Relaxed point defects in Ba2Ta2O7 (Cmcm)

Each is one defect in a periodic cell, named by the atoms that it adds and removes. Nearby atoms may have rearranged, and its site needn't be the most stable one. Unless it was free, the lattice is the bulk crystal's, which may come from another functional.

Ta in place of one O atom (Ba16O55Ta17, charge +2, atomic moments summing to 0.7 μB), loosely relaxed in r2SCAN:
88
Lattice="8.0839 0 5.882 -8.0839 0 5.882 2.021 -13.6827 0" pbc="T T T"
Ta 2.102 -9.396 1.392
Ba 2.018 -4.87 1.397
Ta 0.007 -1.562 1.392
O 2.021 -1.423 1.436
O 0.021 -9.682 1.568
O -2.011 -8.053 2.871
O 4.011 -2.83 2.873
O 0.044 -2.749 2.891
O 0.019 -0.008 2.894
O -1.674 -10.878 3.036
O 3.834 -5.732 3.088
O 0.14 -5.568 3.107
O 1.794 -8.926 3.251
Ta 0.539 -10.49 3.62
O -4.034 -12.261 4.341
O 4.089 -12.253 4.326
O 6.05 -4.222 4.292
O -2.018 -4.138 4.32
Ta 2.097 -12.363 4.36
Ta 6.071 -12.132 4.375
Ba 4.033 -8.147 4.437
Ta 4.03 -4.468 4.421
Ta -4.026 -4.425 4.37
Ta 0.009 -4.269 4.42
Ba -2.075 -1.461 4.362
Ba 6.055 -1.489 4.361
Ba 2.095 -1.448 4.379
O -0.039 -12.387 4.505
Ta -2.026 -12.191 4.466
Ba -4.085 -8.042 4.484
O 2.036 -4.093 4.509
Ba -0.081 -7.637 4.623
O 1.832 -10.728 5.521
O 8.13 -5.626 5.741
O -6.025 -10.829 5.819
O 4.105 -5.7 5.766
O -4.074 -5.626 5.759
O 8.1 -2.801 5.846
O -0.013 -2.625 5.793
O 4.036 -0.032 5.824
O -6.027 -13.671 5.862
O -2.065 -10.934 5.902
O 6.077 -10.942 5.86
O -0.063 -5.424 5.855
O -4.045 -2.785 5.869
O 4.072 -2.799 5.871
O -4.088 -0.029 5.857
O 2.027 -13.594 5.998
O -2.102 -7.986 6.097
O 6.125 -8.048 6.063
O 2.049 -7.87 6.075
O -6.101 -7.846 6.346
Ba 8.07 -12.392 7.139
Ba -4.001 -12.282 7.303
Ba 4.087 -12.252 7.326
Ba 0.008 -12.22 7.323
O 4.062 -9.573 7.325
O 0.01 -9.473 7.326
Ta 2.022 -9.22 7.31
Ta -4.024 -1.556 7.333
Ta 4.032 -1.572 7.316
Ta -0.001 -1.525 7.33
O -2.02 -1.377 7.344
O 2.028 -1.395 7.324
O 6.08 -1.413 7.317
Ta -1.969 -9.27 7.409
Ta 6.06 -9.291 7.397
Ba 6.129 -5.616 7.386
Ba 2.061 -5.435 7.359
O -4.051 -9.553 7.454
Ba -2.113 -5.574 7.464
O 2.026 -10.942 8.73
O 2.043 -8.063 8.714
O 2.046 -13.68 8.848
O 6.057 -13.67 8.781
O -1.969 -10.913 8.799
O -1.993 -8.04 8.766
O 0.003 -2.791 8.76
O 4.035 -2.785 8.778
O -4.031 -0.016 8.778
O 0.026 -5.739 8.931
O 4.066 -5.724 8.957
Ta 2.036 -12.15 10.195
Ta -0.001 -4.442 10.22
O 2.028 -4.158 10.226
Ba 2.027 -1.463 10.248
O 0.038 -12.313 10.253
Ba 0.063 -8.057 10.356

Ta in place of one O atom (Ba16O55Ta17, charge +4, atomic moments summing to 0.8 μB), loosely relaxed in r2SCAN:
88
Lattice="8.0839 0 5.882 -8.0839 0 5.882 2.021 -13.6827 0" pbc="T T T"
Ta 2.112 -9.385 1.306
Ba 2.031 -4.872 1.404
Ta 0.013 -1.561 1.384
O 2.031 -1.394 1.411
O 0.057 -9.726 1.646
O 2.065 -13.632 2.901
O -1.974 -8.05 2.872
O 4.018 -2.845 2.856
O 0.066 -2.713 2.884
O -1.652 -10.853 3.097
O 3.826 -5.758 3.102
O 0.141 -5.539 3.109
O 1.838 -9.128 3.239
Ta 0.437 -10.44 3.66
O -4.04 -12.245 4.344
O 4.059 -12.21 4.346
O 6.05 -4.236 4.305
O -2.019 -4.111 4.297
Ta 2.161 -12.404 4.422
O -0.017 -12.332 4.375
Ta 6.112 -12.13 4.378
Ta 4.028 -4.505 4.437
Ta -4.022 -4.429 4.375
Ta 0.004 -4.248 4.422
Ba -2.074 -1.455 4.352
Ba 2.116 -1.48 4.378
Ba 6.048 -1.52 4.37
Ta -2.089 -12.227 4.461
Ba 4.036 -8.149 4.454
Ba -4.041 -8.006 4.476
O 2.041 -4.093 4.515
Ba -0.05 -7.568 4.639
O 1.752 -10.738 5.433
O -6.064 -10.821 5.812
O 4.098 -5.724 5.783
O 8.137 -5.655 5.76
O -4.056 -5.62 5.764
O -0.019 -2.594 5.788
O -4.041 0.001 5.816
O 4.025 -0.022 5.802
O -2.037 -10.944 5.884
O 6.097 -10.949 5.872
O -0.074 -5.382 5.865
O -4.045 -2.765 5.864
O 4.07 -2.803 5.874
O 8.097 -2.796 5.853
O 1.994 -13.569 5.957
O 6.134 -8.058 6.072
O -2.06 -7.981 6.089
O 2.046 -7.895 6.092
O -6.094 -7.823 6.336
Ba 8.051 -12.425 7.142
Ba -3.989 -12.289 7.308
Ba 4.101 -12.263 7.339
Ba -0.007 -12.219 7.311
O 4.067 -9.579 7.348
Ta -4.014 -1.577 7.347
Ta 4.03 -1.585 7.312
O 2.011 -1.376 7.307
O 6.077 -1.402 7.322
O -4.062 -9.553 7.392
O 0.018 -9.481 7.368
Ta -1.959 -9.266 7.393
Ta 6.041 -9.284 7.405
Ta 2.02 -9.206 7.365
Ba 6.131 -5.597 7.393
Ba 2.058 -5.406 7.371
Ta 0 -1.564 7.359
O -2.017 -1.359 7.351
Ba -2.118 -5.568 7.482
O 2.027 -10.961 8.726
O 2.056 -8.046 8.743
O 0.001 -2.823 8.744
O 6.028 -13.647 8.769
O -2.004 -10.922 8.806
O -2.02 -8.054 8.757
O 4.014 -2.773 8.772
O -4.047 -0.009 8.779
O 0.022 -0.001 8.844
O 0.025 -5.759 8.942
O 4.066 -5.716 8.958
O 0.025 -12.31 10.243
Ta 2.014 -12.176 10.185
Ta 0 -4.482 10.245
O 2.022 -4.161 10.244
Ba 0.035 -8.057 10.327
Ba 2.024 -1.493 10.252
O 2.052 -13.649 11.72

Ta in place of one O atom (Ba16O55Ta17, charge +6, atomic moments summing to 0.7 μB), loosely relaxed in r2SCAN:
88
Lattice="8.0839 0 5.882 -8.0839 0 5.882 2.021 -13.6827 0" pbc="T T T"
Ta 2.134 -9.381 1.248
O 0.067 -9.859 1.414
Ta 0.02 -1.575 1.351
O 2.036 -1.363 1.388
Ba 2.005 -5.014 1.46
O 2.055 -13.523 2.818
O -1.749 -11.151 2.778
O 4.041 -2.848 2.817
O 0.041 -2.703 2.859
O 1.651 -9.062 3.106
O 3.84 -5.792 3.139
O -1.364 -8.788 3.194
O 0.043 -5.585 3.2
Ta 0.046 -10.214 3.504
O -0.021 -12.321 4.091
O -4.032 -12.299 4.314
O 3.977 -12.124 4.33
Ta 6.081 -12.144 4.323
O 6.054 -4.234 4.339
O -2.028 -4.08 4.349
Ba -2.087 -1.472 4.318
Ba 2.105 -1.462 4.349
Ba 6.032 -1.527 4.345
Ta 2.076 -12.377 4.377
Ta -2.088 -12.298 4.375
Ta -4.006 -4.498 4.426
Ta 4.007 -4.492 4.439
Ta -0.003 -4.225 4.444
O 2.03 -4.074 4.436
Ba -3.801 -8.06 4.495
Ba 3.953 -8.108 4.516
O 1.459 -10.642 4.982
Ba 0.172 -7.502 4.963
O -1.84 -10.851 5.59
O 6.007 -13.616 5.743
O -0.034 -2.503 5.734
O -1.98 -13.659 5.785
O -5.995 -10.874 5.787
O 6.016 -10.784 5.79
O -4.031 -5.659 5.82
O 4.061 -5.665 5.82
O 8.089 -5.648 5.814
O -4.049 -2.761 5.835
O 4.056 -2.766 5.798
O 8.108 -2.816 5.844
O 1.995 -13.469 5.87
O -0.013 -5.244 5.97
O -1.967 -7.9 6.222
O -6.012 -7.833 6.27
O 2.2 -7.912 6.376
O 6.02 -7.874 6.397
Ba 8.044 -12.491 7.075
Ba -3.957 -12.281 7.237
Ba 4.103 -12.298 7.326
Ba -0.027 -12.182 7.285
Ta 6.009 -9.417 7.317
Ta -4.019 -1.597 7.314
Ta 4.008 -1.632 7.321
O 6.072 -1.455 7.281
O 1.99 -1.393 7.271
O -2.023 -1.324 7.327
O -4.035 -9.556 7.385
Ba 6.103 -5.125 7.374
Ta -0.014 -1.587 7.372
O 0.06 -9.424 7.512
Ta -1.945 -9.207 7.509
Ba -2.106 -5.472 7.528
Ba 2.117 -5.305 7.506
O 4.098 -9.554 7.617
Ta 2.029 -9.145 7.72
O -2.021 -10.953 8.708
O 2.042 -11.009 8.689
O -0.005 -2.884 8.694
O 4.002 -2.917 8.668
O 3.975 -0.129 8.738
O -2.051 -13.648 8.79
O 0.009 -0.022 8.795
O -2.062 -8.056 8.887
O 0.02 -5.814 8.989
O 4.201 -5.798 9.013
O 2.059 -8.017 9.092
O 0 -12.262 10.212
Ta 2.011 -12.213 10.186
O 2.038 -4.227 10.239
Ba 2.021 -1.552 10.23
Ta -0.002 -4.517 10.264
Ba -0.072 -8.012 10.529
O 0.024 0.001 11.647

Ta in place of one Ba atom (Ba15O56Ta17, charge +3), loosely relaxed in r2SCAN:
88
Lattice="8.0839 0 5.882 -8.0839 0 5.882 2.021 -13.6827 0" pbc="T T T"
O 2.029 -13.601 0.016
Ba -0.032 -12.256 1.465
O 0.03 -9.48 1.47
Ta 2.015 -9.372 1.464
Ta 2.025 -6.13 1.481
Ta 0.004 -1.535 1.468
O 2.029 -1.371 1.465
O 2.021 -7.782 2.666
O -1.982 -7.978 2.815
O 0.591 -5.482 2.78
O 3.436 -5.483 2.784
O 2.029 -13.601 2.913
O -2.005 -10.89 2.948
O 4.1 -2.76 2.939
O 2.021 -10.734 2.988
O -0.027 -2.725 2.953
O -4.044 -12.259 4.412
O 0.005 -12.282 4.392
O 4.04 -12.258 4.401
Ta 2.019 -12.162 4.432
Ta -2.018 -12.122 4.416
Ta 6.066 -12.123 4.401
Ba 0.01 -8.374 4.436
Ba 4.029 -8.373 4.431
Ba -4.054 -8.343 4.395
Ta 0.073 -4.413 4.36
Ta 3.955 -4.401 4.377
O -2.011 -4.321 4.393
O 6.072 -4.318 4.426
Ba -2.032 -1.472 4.401
Ba 6.054 -1.472 4.413
Ba 2.033 -1.404 4.406
Ta -4.133 -4.407 4.451
O 2.017 -4.071 4.63
O -0.006 -5.767 5.577
O 4.051 -5.776 5.569
O 2.032 -13.678 5.842
O -2.022 -10.855 5.841
O -6.063 -10.736 5.83
O -2.017 -13.656 5.878
O 2.013 -10.893 5.862
O 6.079 -10.887 5.863
O -0.042 -2.852 5.887
O 4.069 -2.858 5.878
O -3.989 -2.758 5.871
O 8.058 -2.725 5.862
O 4.027 -0.036 5.884
O 2.022 -8.015 6.003
O 6.096 -7.976 6.009
O -2.057 -7.949 6.011
O -4.642 -5.492 6.026
O 8.671 -5.489 6.031
O -6.069 -7.781 6.16
Ba 4.054 -12.252 7.348
Ba -4.017 -12.23 7.348
Ba -0.004 -12.234 7.348
O -4.068 -9.471 7.348
O 4.056 -9.494 7.349
Ba 2.022 -5.598 7.349
Ta -0.008 -1.62 7.349
Ta -4.038 -1.542 7.349
O -2.002 -1.361 7.346
O 2.006 -1.443 7.345
O 6.063 -1.38 7.346
O -0.019 -9.475 7.353
Ta 2.022 -9.26 7.353
Ta -2.014 -9.21 7.353
Ta 6.053 -9.238 7.353
Ba 6.09 -5.56 7.352
Ba -2.064 -5.533 7.351
Ta 4.046 -1.585 7.351
O 2.025 -8.014 8.7
O -2.063 -7.95 8.695
O -2.016 -13.657 8.812
O 2.013 -10.895 8.832
O 4.071 -2.857 8.811
O -0.04 -2.846 8.809
O 4.026 -0.04 8.802
O 2.033 -13.678 8.851
O -2.027 -10.857 8.852
O -0.008 -5.76 9.118
O 4.051 -5.771 9.124
O 2.018 -4.07 10.071
O 0.006 -12.281 10.302
Ta 2.019 -12.163 10.264
Ba 0.009 -8.343 10.269
Ta 0.076 -4.416 10.349
Ba 2.033 -1.404 10.291

One Ba vacancy (Ba31O112Ta32, charge -2), relaxed in r2SCAN:
175
Lattice="8.0839 0 -11.7641 8.0839 0 11.7641 -2.021 -13.6827 5.882" pbc="T T T"
Ta 8.085 -1.536 -10.28
O 8.084 -0.017 -8.854
O 8.08 -2.783 -8.83
Ta 8.086 -4.409 -7.336
O 6.065 -4.151 -7.322
Ba 6.066 -1.414 -7.327
Ba 10.104 -1.433 -7.35
O 8.089 -5.677 -6.007
O 6.057 -10.895 -5.896
O 8.084 -2.749 -5.854
O 6.072 -8.007 -5.744
O 8.087 -9.52 -4.414
Ta 6.068 -9.263 -4.399
Ba 10.112 -5.554 -4.411
Ba 6.068 -5.545 -4.411
Ta 4.076 -1.47 -4.41
Ta 8.055 -1.471 -4.411
Ta 12.119 -1.53 -4.411
O 6.065 -1.364 -4.411
O 10.118 -1.357 -4.411
O 6.075 -7.997 -3.066
O 10.106 -8.011 -3.078
O 12.132 -2.772 -2.955
O 4.045 -2.744 -2.965
O 8.085 -2.748 -2.966
O 6.068 -10.912 -2.931
O 4.039 -5.669 -2.819
O 8.091 -5.676 -2.816
O 4.044 -12.293 -1.516
O 8.096 -12.301 -1.482
Ba 8.09 -8.155 -1.453
Ba 4.045 -8.114 -1.473
Ta 4.045 -4.403 -1.485
Ta 8.085 -4.409 -1.486
Ta 12.129 -4.414 -1.471
O 2.022 -4.159 -1.485
O 6.065 -4.151 -1.501
O 10.108 -4.158 -1.485
Ba 2.024 -1.432 -1.471
Ba 6.068 -1.414 -1.493
Ba 10.105 -1.432 -1.47
Ba 14.15 -1.435 -1.468
Ta 6.032 -12.115 -1.414
O 1.954 -10.837 -0.056
O 6.133 -10.842 -0.051
O 4.046 -5.663 -0.146
O 8.086 -5.666 -0.144
O 12.127 -5.674 -0.135
O 6.12 -13.677 -0.039
O 10.109 -10.886 -0.022
O 4.05 -2.782 0.008
O 8.083 -2.785 0.011
O 12.128 -2.781 0.014
O 4.047 -0.017 0.031
O 8.086 -0.019 0.031
O 12.133 -0.002 -0.006
O 2.033 -8.003 0.14
O 6.061 -8.006 0.137
O 10.118 -7.976 0.131
Ba 8.056 -12.212 1.469
O 4.046 -9.49 1.471
O 8.106 -9.495 1.469
O 12.129 -9.511 1.467
Ta 2.078 -9.283 1.471
Ta 6.015 -9.284 1.469
Ta 10.098 -9.239 1.469
Ba 2.02 -5.586 1.471
Ba 6.067 -5.585 1.466
Ba 10.11 -5.529 1.469
Ba 14.145 -5.526 1.476
Ta 4.046 -1.536 1.459
Ta 8.084 -1.537 1.46
Ta 12.13 -1.534 1.484
O 2.024 -1.389 1.471
O 6.065 -1.389 1.478
O 10.108 -1.391 1.471
O 14.15 -1.389 1.465
O 2.03 -8.006 2.803
O 6.061 -8.005 2.8
O 10.118 -7.979 2.81
O 14.139 -7.978 2.812
O 10.112 -13.671 2.936
O 4.044 -2.777 2.934
O 8.089 -2.78 2.931
O 12.134 -2.783 2.934
O 4.048 -0.001 2.946
O 8.082 -0.002 2.946
O 12.129 -0.017 2.908
O 1.969 -13.675 2.98
O 6.121 -13.676 2.981
O 10.108 -10.889 2.957
O 1.958 -10.841 2.991
O 6.135 -10.839 2.995
O -0.002 -5.665 3.085
O 4.043 -5.676 3.074
O 8.09 -5.679 3.072
O 12.128 -5.659 3.088
O -0.009 -12.301 4.42
O 8.098 -12.302 4.421
O 12.128 -12.301 4.407
Ta 2.06 -12.116 4.352
Ta 6.033 -12.117 4.353
Ta 10.098 -12.13 4.409
Ba 0.004 -8.154 4.394
Ba 8.086 -8.173 4.391
Ba 4.048 -8.13 4.411
Ba 12.128 -8.125 4.42
Ta 4.045 -4.413 4.41
Ta 8.084 -4.42 4.41
Ta 12.128 -4.404 4.431
O 2.023 -4.159 4.43
O 6.065 -4.163 4.418
O 10.105 -4.158 4.429
Ba 6.067 -1.435 4.412
Ba 10.108 -1.433 4.415
O 4.046 -12.294 4.455
O 4.048 -5.676 5.748
O 8.082 -5.684 5.745
O 12.124 -5.673 5.762
O 2.021 -10.911 5.869
O 6.069 -10.913 5.87
O 10.116 -10.895 5.867
O 4.048 -2.773 5.899
O 8.083 -2.776 5.9
O 12.129 -2.746 5.909
O 2.019 -7.997 6.007
O 6.075 -8 6.007
O 10.1 -8.01 6.019
Ba 4.046 -12.235 7.341
O 4.046 -9.509 7.334
Ta 2.022 -9.265 7.338
Ta 6.069 -9.268 7.339
Ba 0.003 -12.237 7.351
Ba 8.087 -12.239 7.35
Ba 12.129 -12.234 7.36
O 8.087 -9.524 7.35
O 12.129 -9.507 7.367
Ta 10.105 -9.266 7.365
Ba 6.068 -5.564 7.353
Ba 10.095 -5.557 7.352
Ta 8.096 -1.532 7.354
O 6.065 -1.368 7.353
O 10.097 -1.355 7.353
O 6.073 -8.014 8.687
O 10.097 -8 8.699
O 2.031 -10.897 8.832
O 6.057 -10.898 8.832
O 10.104 -10.914 8.83
O 8.084 -2.774 8.809
O 4.048 -5.678 8.955
O 8.082 -5.682 8.96
O 4.043 -12.301 10.295
O 8.075 -12.301 10.281
Ta 2.013 -12.13 10.292
Ta 6.078 -12.131 10.293
Ba 8.088 -8.174 10.317
Ba 4.047 -8.141 10.29
Ta 8.087 -4.42 10.297
O 6.065 -4.162 10.291
Ta 10.144 -12.115 10.35
O 8.085 -5.681 11.633
O 10.052 -13.674 11.722
O 6.066 -10.886 11.741
O 2.027 -13.671 11.768
O 6.061 -13.672 11.767
O 8.085 -2.78 11.777
O 8.082 -0.001 11.759
O 6.058 -7.975 11.897
Ba 4.045 -12.221 13.232
Ba 8.118 -12.211 13.233
O 8.07 -9.493 13.234
Ta 6.077 -9.238 13.236
O 6.061 -13.672 14.701
O 6.065 -10.889 14.721
Ta 6.078 -12.129 16.174
